Relaxed surfaces of SrPtO3 (Pbca)

Miller indices refer to the conventional cell with roughly a = 10.6 Å, b = 9.4 Å, c = 5.6 Å. A slab's termination, or an adsorbate's site, needn't be the most stable one. Unless it was free, the lattice is the bulk crystal's, which may come from another functional.

A (210) slab (72 O, 24 Pt and 24 Sr atoms), relaxed in r2SCAN:
120
Lattice="5.579 0 0 0 21.6244 0 0 0 27.8378" pbc="T T F"
O 2.096 8.157 7.723
O 0.693 18.97 7.723
O 2.092 2.672 7.845
O 0.697 13.484 7.845
Sr 1.398 0.025 7.993
Sr 1.392 10.837 7.993
Sr 1.354 5.374 8.068
Sr 1.436 16.186 8.068
O 4.959 6.847 8.515
O 4.959 9.471 8.53
O 3.409 17.66 8.515
O 3.41 20.283 8.53
O 4.949 1.351 8.639
O 3.42 12.163 8.639
O 4.954 3.971 8.658
O 3.414 14.783 8.658
Pt 0.736 8.152 9.223
Pt 3.536 8.156 9.16
Pt 2.054 18.964 9.223
Pt 4.833 18.969 9.16
Pt 3.529 2.658 9.293
Pt 4.839 13.471 9.293
Pt 0.729 2.654 9.352
Pt 2.061 13.466 9.352
O 2.165 6.86 9.924
O 2.164 9.436 9.941
O 0.624 17.672 9.924
O 0.626 20.248 9.941
O 2.16 1.359 10.048
O 0.63 12.171 10.048
O 2.153 3.947 10.054
O 0.636 14.76 10.054
O 4.907 8.148 10.694
O 3.462 18.96 10.694
O 4.907 2.649 10.824
Sr 4.124 5.462 10.813
O 3.462 13.461 10.824
Sr 4.244 16.274 10.813
Sr 4.169 10.805 10.87
Sr 4.199 21.617 10.87
Sr 1.347 8.191 12.324
Sr 1.442 19.003 12.324
Sr 1.384 2.743 12.403
O 0.588 5.506 12.357
Sr 1.405 13.556 12.403
O 2.202 16.318 12.357
O 0.589 0.029 12.524
O 2.2 10.841 12.524
O 3.376 4.243 13.126
O 3.368 6.805 13.085
O 4.992 15.055 13.126
O 5.001 17.617 13.085
O 3.368 1.319 13.246
O 5.001 12.131 13.246
O 4.99 9.577 13.282
O 3.379 20.389 13.282
Pt 1.995 5.529 13.839
Pt 4.784 5.538 13.838
Pt 0.795 16.341 13.839
Pt 3.584 16.35 13.838
Pt 1.995 0.046 14
Pt 4.784 0.054 13.999
Pt 0.795 10.858 14
Pt 3.584 10.867 13.999
O 0.578 4.265 14.591
O 0.589 6.819 14.556
O 2.211 15.077 14.591
O 2.2 17.631 14.556
O 0.587 1.34 14.712
O 2.203 12.152 14.712
O 2.211 9.591 14.753
O 0.578 20.403 14.753
O 3.378 5.555 15.314
O 4.99 16.367 15.314
Sr 4.174 2.84 15.435
Sr 4.195 13.652 15.435
O 3.377 0.077 15.48
Sr 4.232 8.205 15.514
O 4.991 10.89 15.48
Sr 4.137 19.017 15.514
Sr 1.335 0.122 17.025
O 2.117 2.935 17.014
Sr 1.41 5.59 16.967
Sr 1.455 10.934 17.025
O 0.672 13.747 17.014
Sr 1.38 16.402 16.967
O 0.672 8.248 17.144
O 2.117 19.06 17.144
O 4.943 1.636 17.783
O 4.949 4.224 17.789
O 3.426 12.448 17.783
O 3.419 15.037 17.789
O 3.415 6.96 17.897
O 3.414 9.535 17.913
O 4.953 17.772 17.897
O 4.955 20.348 17.913
Pt 0.74 2.925 18.545
Pt 3.518 2.929 18.486
Pt 2.05 13.737 18.545
Pt 4.85 13.742 18.486
Pt 4.843 8.243 18.615
Pt 3.525 19.056 18.615
Pt 2.043 8.239 18.678
Pt 0.746 19.051 18.678
O 2.165 1.613 19.18
O 2.159 4.232 19.199
O 0.625 12.425 19.18
O 0.63 15.045 19.199
O 0.62 6.925 19.307
O 0.62 9.548 19.322
O 2.169 17.737 19.307
O 2.17 20.36 19.322
Sr 4.143 0.21 19.77
Sr 4.187 5.558 19.844
Sr 4.225 11.022 19.77
Sr 4.181 16.371 19.844
O 4.882 2.911 19.993
O 3.487 13.723 19.993
O 3.483 8.238 20.115
O 4.886 19.05 20.115

A (010) slab (48 O, 16 Pt and 16 Sr atoms), relaxed in r2SCAN:
80
Lattice="5.579 0 0 0 10.6336 0 0 0 32.6685" pbc="T T F"
O 4.876 1.228 7.773
O 3.492 6.544 7.773
Sr 4.177 3.894 7.987
Sr 4.191 9.211 7.987
O 2.165 2.544 8.568
O 0.626 5.239 8.575
O 0.624 7.861 8.568
O 2.163 10.556 8.575
Pt 0.74 1.236 9.211
Pt 2.05 6.553 9.211
Pt 3.519 1.232 9.282
Pt 4.849 6.549 9.282
O 4.949 2.524 9.983
O 3.416 5.26 9.991
O 3.419 7.841 9.983
O 4.953 10.577 9.991
O 2.109 1.246 10.743
O 0.681 6.563 10.743
Sr 1.375 3.94 10.858
Sr 1.414 9.257 10.858
Sr 4.133 1.381 12.394
Sr 4.235 6.697 12.394
O 4.967 4.081 12.505
O 3.402 9.398 12.505
O 0.598 0.054 13.233
O 2.192 5.37 13.233
O 2.189 2.813 13.25
O 0.601 8.13 13.25
Pt 0.775 4.095 13.975
Pt 3.565 4.095 13.987
Pt 2.014 9.412 13.975
Pt 4.803 9.412 13.987
O 3.39 0.063 14.71
O 4.977 2.823 14.729
O 4.979 5.38 14.71
O 3.391 8.139 14.729
O 2.178 4.098 15.453
O 0.612 9.414 15.453
Sr 1.358 1.387 15.551
Sr 1.432 6.704 15.551
Sr 4.147 3.929 17.118
Sr 4.221 9.246 17.118
O 4.967 1.219 17.215
O 3.401 6.536 17.215
O 2.188 2.494 17.94
O 0.601 7.811 17.94
O 0.6 5.253 17.958
O 2.189 10.57 17.958
Pt 0.776 1.222 18.682
Pt 3.565 1.221 18.694
Pt 2.014 6.539 18.682
Pt 4.804 6.538 18.694
O 4.978 2.504 19.418
O 3.387 5.263 19.435
O 3.39 7.821 19.418
O 4.981 10.58 19.435
O 2.177 1.236 20.164
O 0.612 6.553 20.164
Sr 1.344 3.936 20.275
Sr 1.446 9.253 20.275
Sr 4.165 1.377 21.811
Sr 4.204 6.694 21.811
O 4.898 4.071 21.925
O 3.47 9.388 21.925
O 0.626 0.056 22.678
O 2.16 2.793 22.686
O 2.163 5.373 22.678
O 0.63 8.109 22.686
Pt 0.73 4.085 23.387
Pt 2.06 9.402 23.387
Pt 3.529 4.081 23.457
Pt 4.839 9.397 23.457
O 3.416 0.078 24.094
O 4.955 2.773 24.1
O 4.953 5.395 24.094
O 3.414 8.09 24.1
Sr 1.388 1.423 24.682
Sr 1.402 6.739 24.682
O 2.087 4.089 24.896
O 0.703 9.406 24.896

A (211) slab (72 O, 24 Pt and 24 Sr atoms), relaxed in r2SCAN with the first 46 atoms held:
120
Lattice="10.9435 0 0 -5.2552 14.3254 0 0 0 26.1068" pbc="T T F"
O 2.568 4.984 11.118
O 0.66 6.689 11.148
O -1.481 8.722 11.263
O -3.39 10.418 11.281
O 10.014 0.926 11.495
O -4.276 13.556 11.477
O 7.873 2.959 11.61
O 5.964 4.665 11.64
Pt 4.698 13.254 11.801
Pt 5.903 2.667 11.943
O 4.609 11.238 12.124
O 2.71 12.954 12.143
O 5.816 0.653 12.267
O 3.915 2.358 12.276
O -0.127 3.881 12.34
O 6.766 7.62 12.484
Pt 1.215 5.37 12.6
Pt -2.834 9.108 12.742
Sr 1.48 1.672 12.805
O 2.568 6.881 12.833
Sr 8.337 5.294 12.925
Sr 4.288 8.793 12.851
Sr 0.274 12.498 12.879
O -1.481 10.622 12.975
O 1.914 10.136 13.346
Sr 8.295 1.138 13.396
Sr 0.159 8.26 13.441
Sr 4.208 4.761 13.516
Sr -3.855 11.965 13.47
O -2.135 13.877 13.488
Pt 3.267 11.65 13.579
Pt 4.473 1.062 13.72
O 4.611 13.137 13.837
O 5.815 2.551 13.981
O 1.773 4.074 14.045
O -0.128 5.779 14.054
O -2.277 7.803 14.178
O 6.767 9.519 14.196
Pt -0.215 3.765 14.378
Pt 6.679 7.503 14.52
O -0.276 1.768 14.681
O 8.759 3.473 14.711
O 6.618 5.506 14.825
O 4.709 7.202 14.844
O 3.823 10.339 15.039
O 1.915 12.035 15.058
O 0.187 12.343 7.201
O 3.876 2.295 8.121
O 1.951 4.08 8.09
O -0.321 6.064 8.096
O -2.286 7.828 8.232
Pt 2.006 2.22 8.367
Pt -2.166 5.928 8.43
O 5.327 10.079 8.573
O 1.893 0.129 8.693
O -0.066 1.887 8.652
O 8.671 3.86 8.777
O 6.708 5.617 8.778
O 2.824 7.285 8.808
O -1.422 10.725 8.918
Pt -0.005 12.24 8.947
Sr 4.195 4.675 8.987
Sr -0.047 8.286 9.101
Pt 4.16 8.823 9.136
Sr -3.702 12.057 9.297
Sr 8.352 1.364 9.394
O 1.338 13.657 9.375
Sr 0.163 4.308 9.749
O 4.772 13.35 9.763
Sr 4.393 0.753 9.936
O 6.003 2.749 9.92
Pt 0.451 0.544 10.015
Sr 7.064 7.904 10.01
Sr 2.84 11.657 10.024
Pt 7.293 4.287 10.15
O 1.765 1.989 10.313
O 8.583 5.786 10.403
O 4.574 7.407 10.488
O 2.709 9.015 10.502
O -1.277 12.688 10.548
O 0.53 11.068 10.568
Pt 2.625 7.003 10.795
Pt -1.411 10.706 10.919
O 3.112 1.414 15.246
O -0.255 14.037 15.163
Pt 1.852 9.99 15.381
O 2.022 8.022 15.464
Pt -2.216 13.741 15.515
O 3.926 4.508 15.824
O -0.091 9.691 15.753
O -2.36 11.744 15.826
O -4.196 13.431 15.827
O 8.003 0.721 15.874
Sr 1.669 5.737 16.079
Pt 9.311 2.183 16.171
Pt 5.213 5.884 16.32
Sr -2.541 9.233 16.27
Sr 4.162 12.855 16.329
O -0.269 3.708 16.423
Sr 5.417 2.358 16.494
O 6.619 7.431 16.557
Sr 8.333 5.137 16.903
Sr 4.11 8.722 16.938
Sr 1.256 1.488 17.126
Pt -3.822 12.001 17.202
Sr 0.367 12.538 17.155
Pt 0.15 8.531 17.331
O 7.862 2.682 17.449
O -1.089 7.121 17.416
O 1.723 9.845 17.383
O -2.449 13.518 17.508
O 9.815 0.824 17.564
O 3.859 6.307 17.73
O 5.949 10.719 17.71
Pt 7.7 0.594 17.822
O 5.618 4.663 17.837
O 5.82 0.522 18.092
O 2.52 13.007 18.071
Pt 3.724 4.426 18.422
O 2.568 3.097 18.699

A (211) slab (72 O, 24 Pt and 24 Sr atoms), relaxed in r2SCAN with the first 46 atoms held:
120
Lattice="10.9435 0 0 -5.2552 14.3254 0 0 0 26.1068" pbc="T T F"
O 2.568 4.984 11.118
O 0.66 6.689 11.148
O -1.481 8.722 11.263
O -3.39 10.418 11.281
O 10.014 0.926 11.495
O -4.276 13.556 11.477
O 7.873 2.959 11.61
O 5.964 4.665 11.64
Pt 4.698 13.254 11.801
Pt 5.903 2.667 11.943
O 4.609 11.238 12.124
O 2.71 12.954 12.143
O 5.816 0.653 12.267
O 3.915 2.358 12.276
O -0.127 3.881 12.34
O 6.766 7.62 12.484
Pt 1.215 5.37 12.6
Pt -2.834 9.108 12.742
Sr 1.48 1.672 12.805
O 2.568 6.881 12.833
Sr 8.337 5.294 12.925
Sr 4.288 8.793 12.851
Sr 0.274 12.498 12.879
O -1.481 10.622 12.975
O 1.914 10.136 13.346
Sr 8.295 1.138 13.396
Sr 0.159 8.26 13.441
Sr 4.208 4.761 13.516
Sr -3.855 11.965 13.47
O -2.135 13.877 13.488
Pt 3.267 11.65 13.579
Pt 4.473 1.062 13.72
O 4.611 13.137 13.837
O 5.815 2.551 13.981
O 1.773 4.074 14.045
O -0.128 5.779 14.054
O -2.277 7.803 14.178
O 6.767 9.519 14.196
Pt -0.215 3.765 14.378
Pt 6.679 7.503 14.52
O -0.276 1.768 14.681
O 8.759 3.473 14.711
O 6.618 5.506 14.825
O 4.709 7.202 14.844
O 3.823 10.339 15.039
O 1.915 12.035 15.058
O 0.169 12.333 7.197
O 3.88 2.285 8.124
O 1.957 4.072 8.093
O -0.327 6.066 8.1
O -2.292 7.831 8.231
Pt 2.012 2.211 8.367
Pt -2.172 5.933 8.431
O 5.327 10.077 8.574
O 1.89 0.124 8.691
O -0.062 1.888 8.653
O 8.672 3.864 8.779
O 6.706 5.616 8.778
O 2.821 7.283 8.807
O -1.425 10.724 8.913
Pt -0.008 12.236 8.942
Sr 4.196 4.675 9
Sr -0.048 8.289 9.108
Pt 4.158 8.82 9.133
Sr -3.704 12.048 9.3
Sr 8.358 1.37 9.402
O 1.331 13.647 9.376
Sr 0.167 4.31 9.748
O 4.771 13.351 9.763
O 6.004 2.749 9.919
Pt 0.452 0.542 10.015
Sr 4.39 0.752 9.955
Sr 7.061 7.91 10.02
Sr 2.844 11.651 10.03
Pt 7.292 4.288 10.151
O 1.77 1.982 10.312
O 8.579 5.789 10.403
O 4.574 7.403 10.484
O 2.709 9.014 10.501
O -1.274 12.684 10.543
O 0.53 11.063 10.558
Pt 2.624 7.002 10.796
Pt -1.411 10.703 10.921
O 3.101 1.447 15.237
O -0.241 14.063 15.158
O 2.019 8.022 15.437
Pt 1.847 9.975 15.38
O -2.048 11.773 15.549
Pt -2.197 13.714 15.504
O -0.092 9.651 15.731
O 3.929 4.52 15.833
O -4.167 13.424 15.828
O 8 0.704 15.857
Sr 1.649 5.72 16.118
Pt 9.302 2.169 16.162
Sr -2.63 9.554 16.208
Pt 5.226 5.89 16.323
Sr 4.178 12.84 16.329
O -0.278 3.686 16.421
Sr 5.358 2.358 16.472
O 6.649 7.425 16.551
Sr 8.359 5.101 16.891
Sr 4.265 8.779 16.93
Sr 1.269 1.451 17.102
Sr 0.298 12.519 17.078
Pt 0.14 8.416 17.247
O 7.847 2.658 17.437
O 1.651 9.788 17.369
Pt -3.938 12.193 17.357
O -0.707 6.81 17.498
O 6.074 10.603 17.544
O -2.451 13.574 17.497
O 9.781 0.814 17.559
O 3.89 6.323 17.744
Pt 7.671 0.576 17.8
O 5.641 4.673 17.84
O 2.482 13.001 18.037
O 5.808 0.534 18.084
Pt 3.756 4.451 18.437
O 2.595 3.124 18.676

A (021) slab (72 O, 24 Pt and 24 Sr atoms), relaxed in r2SCAN:
120
Lattice="10.6336 0 0 0 14.5992 0 0 0 25.8462" pbc="T T F"
O 5.3 0.552 7.901
O 7.93 0.649 7.912
O 0.017 7.852 7.901
O 8.02 7.949 7.912
Pt 6.571 1.963 8.142
Pt 9.379 9.263 8.142
O 1.545 1.117 8.412
O 3.772 8.417 8.412
O 5.2 3.557 8.475
O 7.862 3.615 8.472
O 0.117 10.857 8.475
O 8.088 10.915 8.472
O 1.248 4.924 8.625
O 4.069 12.223 8.625
Sr 9.241 5.92 8.681
Sr 6.709 13.219 8.681
Pt 1.288 2.858 8.87
Pt 4.028 10.158 8.87
Sr 3.892 5.665 9.064
Sr 1.425 12.964 9.064
O 6.451 6.251 9.582
O 9.499 13.551 9.582
Sr 4.011 1.535 9.703
Sr 1.305 8.834 9.703
Sr 9.16 1.619 9.755
Pt 6.525 4.229 9.827
Sr 6.79 8.918 9.755
Pt 9.425 11.528 9.827
O 6.583 2.258 10.105
O 9.367 9.557 10.105
O 0.01 3.609 10.263
O 2.515 3.665 10.332
O 5.307 10.909 10.263
O 2.802 10.965 10.332
Pt 1.212 5.162 10.62
Pt 4.105 12.462 10.62
O 2.482 6.728 10.935
O 10.55 6.687 10.936
O 2.835 14.028 10.935
O 5.401 13.986 10.936
O 5.195 4.862 11.284
O 7.774 4.869 11.311
O 0.122 12.162 11.284
O 8.176 12.169 11.311
Pt 6.482 6.385 11.601
Pt 9.468 13.685 11.601
O 8.164 0.627 11.973
O 0.098 0.66 11.959
O 7.787 7.926 11.973
O 5.219 7.96 11.959
O 4.145 2.033 12.211
O 1.172 9.332 12.211
Pt 4.128 0.021 12.417
Pt 1.189 7.321 12.417
Sr 1.411 2.73 12.734
Sr 6.747 2.709 12.66
O 1.22 5.308 12.666
Sr 3.906 10.029 12.734
Sr 9.203 10.009 12.66
O 4.097 12.607 12.666
Sr 9.222 5.798 13.113
Sr 6.728 13.098 13.113
O 9.414 3.22 13.181
Sr 3.887 5.819 13.186
O 6.536 10.52 13.181
Sr 1.43 13.118 13.186
Pt 9.444 1.207 13.429
Pt 6.506 8.507 13.429
O 6.489 6.495 13.635
O 9.462 13.795 13.635
O 2.847 0.602 13.873
O 5.414 0.568 13.887
O 2.47 7.901 13.873
O 10.536 7.868 13.887
Pt 4.152 2.143 14.245
Pt 1.165 9.442 14.245
O 2.859 3.658 14.536
O 2.457 10.958 14.536
O 5.438 3.666 14.563
O 10.512 10.966 14.563
O 0.084 1.841 14.91
O 8.151 1.8 14.911
O 5.233 9.141 14.91
O 7.799 9.099 14.911
Pt 9.422 3.366 15.227
Pt 6.529 10.665 15.227
O 8.119 4.862 15.514
O 7.832 12.162 15.514
O 10.624 4.919 15.583
O 5.326 12.218 15.583
O 4.05 6.27 15.742
O 1.266 13.57 15.742
Pt 4.109 4.299 16.019
Pt 1.208 11.599 16.019
Sr 1.473 6.909 16.091
Sr 6.622 6.993 16.143
Sr 3.844 14.209 16.091
Sr 9.328 14.293 16.143
O 4.182 2.276 16.264
O 1.135 9.576 16.264
Sr 6.742 2.863 16.782
Sr 9.209 10.163 16.782
Pt 9.345 5.67 16.977
Pt 6.605 12.969 16.977
Sr 1.393 2.608 17.165
O 9.386 3.604 17.221
Sr 3.924 9.908 17.165
O 6.565 10.904 17.221
O 6.862 0.111 17.434
O 2.772 4.913 17.374
O 5.434 4.971 17.371
O 9.089 7.411 17.434
O 2.545 12.213 17.374
O 10.517 12.27 17.371
Pt 4.062 6.565 17.704
Pt 1.254 13.864 17.704
O 2.614 0.579 17.934
O 10.617 0.676 17.945
O 2.703 7.879 17.934
O 5.333 7.975 17.945

A (211) slab (72 O, 24 Pt and 24 Sr atoms), relaxed in r2SCAN with the first 48 atoms held:
120
Lattice="10.9435 0 0 -5.2552 14.3254 0 0 0 25.893" pbc="T T F"
O -0.276 1.768 10.904
O 8.759 3.473 10.934
O 6.618 5.506 11.049
O 4.709 7.202 11.068
O 3.823 10.339 11.263
O 1.915 12.035 11.281
O 3.12 1.448 11.426
O -0.227 14.068 11.396
Pt 1.854 10.038 11.587
Pt -2.196 13.776 11.729
O 1.765 8.022 11.91
O -0.134 9.738 11.929
O 7.973 0.665 12.126
O -2.283 11.763 12.053
O -4.184 13.467 12.062
O 3.922 4.404 12.27
Pt 9.315 2.154 12.387
Pt 5.265 5.892 12.528
O -0.276 3.665 12.619
Sr 1.443 5.577 12.637
Sr 4.324 12.781 12.591
Sr 5.493 2.078 12.711
Sr -2.57 9.282 12.665
O 6.618 7.406 12.761
O -0.93 6.92 13.132
Sr 8.258 5.044 13.228
Sr 0.195 12.248 13.182
Sr 1.364 1.544 13.302
Sr 4.245 8.748 13.256
O 5.964 10.661 13.274
Pt 0.423 8.433 13.365
Pt -3.626 12.172 13.506
O 1.767 9.921 13.623
O 9.872 0.858 13.831
O 7.971 2.563 13.84
O -2.284 13.66 13.767
O 5.823 4.587 13.964
O 3.923 6.303 13.983
Pt 7.884 0.549 14.164
Pt 3.835 4.287 14.306
O 5.915 0.257 14.497
O 2.568 12.877 14.467
O 3.774 2.29 14.611
O 1.865 3.986 14.63
O 0.979 7.123 14.825
O -0.93 8.819 14.844
O -3.071 10.852 14.959
O 5.964 12.558 14.988
O 10.074 0.852 7.865
O 7.783 2.887 7.897
O 5.825 4.654 8.033
O -4.21 13.366 7.968
Pt 5.938 2.75 8.231
Pt 4.856 13.324 8.161
O 2.498 6.798 8.319
O 2.776 13.01 8.446
O 4.734 11.242 8.471
O 5.843 0.678 8.565
O 3.873 2.415 8.568
O -0.004 4.011 8.59
O 6.868 7.663 8.727
O -1.456 10.526 8.671
Sr 1.374 1.433 8.804
Pt -2.528 9.014 8.817
Sr 8.064 5.1 8.94
Pt 1.336 5.541 8.889
Sr 4.505 8.891 9.145
Sr 0.301 12.546 9.125
Sr 8.282 1.121 9.529
O 1.92 10.13 9.555
O -2.088 13.856 9.704
Sr 4.232 4.706 9.815
Pt 3.291 11.65 9.801
Sr -3.812 11.789 9.819
Pt 4.453 1.078 9.938
Sr 0.155 8.274 9.871
O 4.622 13.077 10.104
O 5.735 2.585 10.199
O 1.738 4.152 10.276
O -0.121 5.776 10.26
O -2.303 7.815 10.376
Pt -0.214 3.772 10.582
O 6.566 9.502 10.627
Pt 6.692 7.541 10.73
Pt -1.004 6.785 15.163
O -0.878 4.824 15.266
Pt 5.902 10.553 15.311
O 7.991 6.51 15.517
O 5.81 8.549 15.633
O 3.95 10.173 15.617
O -0.046 11.741 15.694
O 1.067 1.248 15.789
Sr 5.533 6.052 16.022
Pt 1.236 13.247 15.955
Sr 9.5 2.537 16.074
Pt 2.398 2.676 16.092
Sr 1.457 9.62 16.078
O 7.776 0.469 16.189
O 3.768 4.195 16.338
Sr -2.594 13.204 16.364
Sr 1.184 5.435 16.748
Sr 5.387 1.779 16.768
Pt 4.352 8.784 17.004
Sr -2.376 9.226 16.953
Pt 8.216 5.311 17.076
Sr 4.314 12.893 17.089
O 7.144 3.799 17.222
O -1.18 6.663 17.166
O 5.692 10.315 17.302
O 1.816 11.91 17.325
O -0.154 13.648 17.328
O 2.912 1.315 17.447
O 0.955 3.083 17.422
O 3.19 7.527 17.574
Pt 0.832 1.001 17.732
Pt -0.249 11.576 17.662
O 9.898 0.959 17.925
O -0.137 9.671 17.86
O -2.094 11.439 17.996
O -4.386 13.473 18.028

A (201) slab (72 O, 24 Pt and 24 Sr atoms), relaxed in r2SCAN with the first 50 atoms held:
120
Lattice="9.4147 0 0 0 15.4134 0 0 0 27.9408" pbc="T T F"
O 3.094 9.325 11.543
O 8.535 11.02 11.549
O 1.613 5.541 11.617
Pt 2.358 7.419 11.592
O 0.88 15.011 11.693
O 5.587 2.422 12.399
O 3.827 6.412 12.543
O 7.801 8.107 12.549
Pt 7.066 10.014 12.5
O 6.32 11.892 12.474
O 3.094 0.478 12.63
O 1.613 12.109 12.702
Pt 2.349 14.013 12.653
Sr 8.634 13.474 12.943
Sr 8.634 5.716 12.993
Sr 0.78 9.697 13.023
Sr 0.78 1.939 13.073
O 7.802 3.304 13.314
Pt 7.066 1.401 13.364
O 6.321 14.935 13.386
O 3.094 3.521 13.542
Pt 2.349 5.4 13.516
O 1.614 7.306 13.468
O 5.587 9.001 13.473
O 3.827 12.992 13.617
O 8.535 0.402 14.323
Pt 7.056 7.994 14.424
O 7.802 9.873 14.399
O 0.88 4.393 14.467
O 6.321 6.088 14.473
O 3.094 10.09 14.627
Pt 2.358 11.993 14.577
O 1.614 13.872 14.554
Sr 5.488 3.697 14.917
Sr 3.927 7.678 14.948
Sr 5.488 11.455 14.868
Sr 3.927 15.333 14.997
O 6.32 1.285 15.239
O 7.801 12.916 15.311
Pt 7.056 14.795 15.288
Pt 2.358 3.38 15.441
O 3.094 5.287 15.392
O 8.535 6.982 15.398
O 1.613 1.502 15.466
O 0.88 10.972 15.542
O 5.587 13.796 16.248
Pt 7.066 5.975 16.349
O 6.32 7.853 16.323
O 3.827 2.374 16.392
O 7.801 4.069 16.397
O 8.707 14.828 7.776
O 0.672 3.505 7.969
O 6.392 0.393 8.696
Pt 7.226 14.115 8.703
Sr 8.418 1.808 8.79
O 7.994 12.111 8.799
Pt 2.153 2.732 8.885
O 3.052 4.43 8.929
O 1.439 0.782 8.963
O 7.168 7.42 9.065
O 2.179 11.291 9.145
Sr 1.125 5.682 9.175
Sr 0.903 13.658 9.188
Sr 8.401 9.611 9.37
O 6.514 3.724 9.517
Pt 2.167 9.499 9.544
Pt 7.213 5.649 9.565
O 2.99 7.589 9.679
O 5.663 13.124 9.701
O 3.729 1.719 9.813
O 8.556 4.506 10.527
O 0.85 8.336 10.577
O 6.284 10.149 10.611
Pt 7.081 12.049 10.579
O 7.879 13.852 10.551
Pt 2.326 0.645 10.737
O 3.053 14.14 10.743
O 1.627 2.506 10.771
Sr 5.388 0.143 10.909
Sr 4.017 3.923 11.095
Sr 5.336 7.82 11.095
Sr 3.969 11.763 11.121
Pt 7.089 3.447 11.425
O 6.374 5.355 11.392
O 7.808 1.569 11.454
O 1.666 8.039 16.549
Pt 2.382 9.947 16.516
O 3.1 11.825 16.487
Sr 8.676 1.631 16.82
Sr 0.629 5.574 16.846
Sr 8.724 9.471 16.846
Sr 0.681 13.251 17.032
O 6.335 10.888 17.17
Pt 7.033 12.749 17.204
O 7.76 14.668 17.197
O 1.576 3.245 17.33
Pt 2.373 1.345 17.362
O 5.557 5.058 17.363
O 3.849 8.888 17.413
O 3.172 14.955 17.39
O 8.436 11.675 18.128
O 0.956 0.27 18.24
O 7.697 5.805 18.262
Pt 6.875 3.895 18.396
Pt 2.505 7.745 18.376
O 1.807 9.67 18.424
Sr 3.693 3.783 18.571
O 6.887 2.103 18.795
Sr 5.833 7.712 18.766
Sr 5.61 15.149 18.753
O 2.46 5.974 18.875
O 7.759 8.964 19.012
O 6.146 12.612 18.978
O 3.286 1.283 19.142
Pt 6.86 10.662 19.056
Sr 3.711 11.586 19.151
O 1.685 13.001 19.245
Pt 2.518 14.692 19.238
O 5.38 9.889 19.971
O 3.999 13.979 20.165

A (111) slab (72 O, 24 Pt and 24 Sr atoms), relaxed in r2SCAN with the first 44 atoms held:
120
Lattice="10.9435 0 0 2.8442 11.6666 0 0 0 28.4776" pbc="T T F"
O 10.668 1.06 12.028
O 6.618 6.995 12.075
Sr 4.245 8.425 12.136
O 12.71 9.654 12.127
Pt 5.265 5.483 12.315
Pt 11.367 8.158 12.336
O 3.922 3.987 12.523
Sr 1.443 5.216 12.515
O 3.12 0.915 12.622
O 10.014 6.646 12.576
O 10.668 3.39 13.082
O 7.873 10.948 13.115
Sr 8.258 4.889 13.24
Pt 9.315 1.88 13.322
O 7.973 0.383 13.528
Pt 5.903 10.772 13.521
O 3.923 6.318 13.574
O 10.014 8.977 13.627
Sr 5.493 1.907 13.654
O 3.915 10.579 13.933
O 5.823 4.679 14.081
O 11.923 7.357 14.126
Sr 1.364 1.579 14.379
O 5.816 8.953 14.444
Pt 3.835 4.498 14.498
Pt 9.953 7.169 14.527
O 7.971 2.713 14.581
Sr 12.424 10.087 14.646
O 1.865 4.31 14.899
O 7.965 6.988 14.944
O 9.872 1.087 15.093
O 3.774 2.689 15.399
Sr 8.295 9.76 15.371
Pt 7.884 0.895 15.505
O 9.865 5.348 15.451
O 5.815 11.284 15.497
Pt 4.473 9.787 15.703
Sr 5.53 6.778 15.785
O 5.915 0.718 15.911
O 3.12 8.277 15.943
O 3.774 5.021 16.449
O 10.668 10.752 16.403
Sr 12.344 6.451 16.51
O 9.866 7.679 16.502
O 8.256 8.684 6.588
O 4.695 10.739 6.988
Pt 8.08 7.285 7.666
Pt 3.121 10.316 7.72
Sr 6.963 10.325 8.139
O 6.723 5.942 8.176
O 12.88 8.736 8.195
O 2.508 5.209 8.263
O 5.8 2.989 8.447
Sr 4.113 7.284 8.451
O 7.771 1.274 8.847
Pt 1.058 4.191 8.779
Sr 10.953 7.011 9.1
Pt 5.912 1.229 9.161
O 10.875 2.563 9.153
Sr 8.081 3.668 9.207
O 12.932 10.936 9.218
O 6.418 8.331 9.367
O 3.802 0.881 9.544
O 8.557 6.691 9.535
O 3.805 9.252 9.983
O 8.626 10.933 10.041
Sr 3.985 3.539 10.054
Pt 6.634 6.506 10.093
Pt 12.822 9.189 10.147
O 10.77 4.703 10.237
Sr 1.409 0.399 10.385
O 4.674 6.243 10.539
O 10.764 8.996 10.586
Sr 8.268 0.057 10.933
O 6.647 4.684 11.036
O 12.692 7.334 11.033
O 5.699 1.585 11.091
Pt 10.751 2.9 11.125
O 1.752 2.993 11.06
Pt 4.429 0.085 11.304
O 8.73 2.687 11.532
Sr 8.297 8.784 11.499
O 5.956 10.249 11.57
Pt 2.425 3.508 16.694
Pt 8.521 6.181 16.734
O 1.073 2.08 16.869
Sr 9.506 3.292 16.938
O 3.098 10.576 17.009
O 7.213 4.662 17.057
O 7.795 1.403 17.467
O 5.063 8.992 17.474
Sr 5.46 2.828 17.568
Pt 9.35 11.526 17.71
Pt 3.102 8.775 17.925
O 8.087 9.99 17.912
O 1.108 4.337 17.973
O 7.097 6.882 18.002
Sr 5.557 11.63 18.092
O 2.996 2.609 18.407
O 9.185 5.5 18.482
O 12.144 8.426 18.474
Pt 0.879 2.346 18.82
O 5.122 0.627 18.92
O 3.147 7.006 18.887
Sr 12.438 11.475 18.937
Sr 9.707 8.03 19.007
O 9.955 2.268 19.091
Pt 7.242 5.133 19.075
O 5.334 4.816 19.247
O 9.941 10.647 19.407
O 0.924 0.653 19.63
Sr 3.046 4.722 19.654
Sr 5.673 8.093 19.759
Pt 7.886 10.417 19.83
O 3.051 9.243 19.858
O 6.043 10.445 20.189
Pt 12.768 7.709 20.315
O 7.959 8.642 20.552
O 7.717 4.577 20.66
O 12.058 7.169 21.808
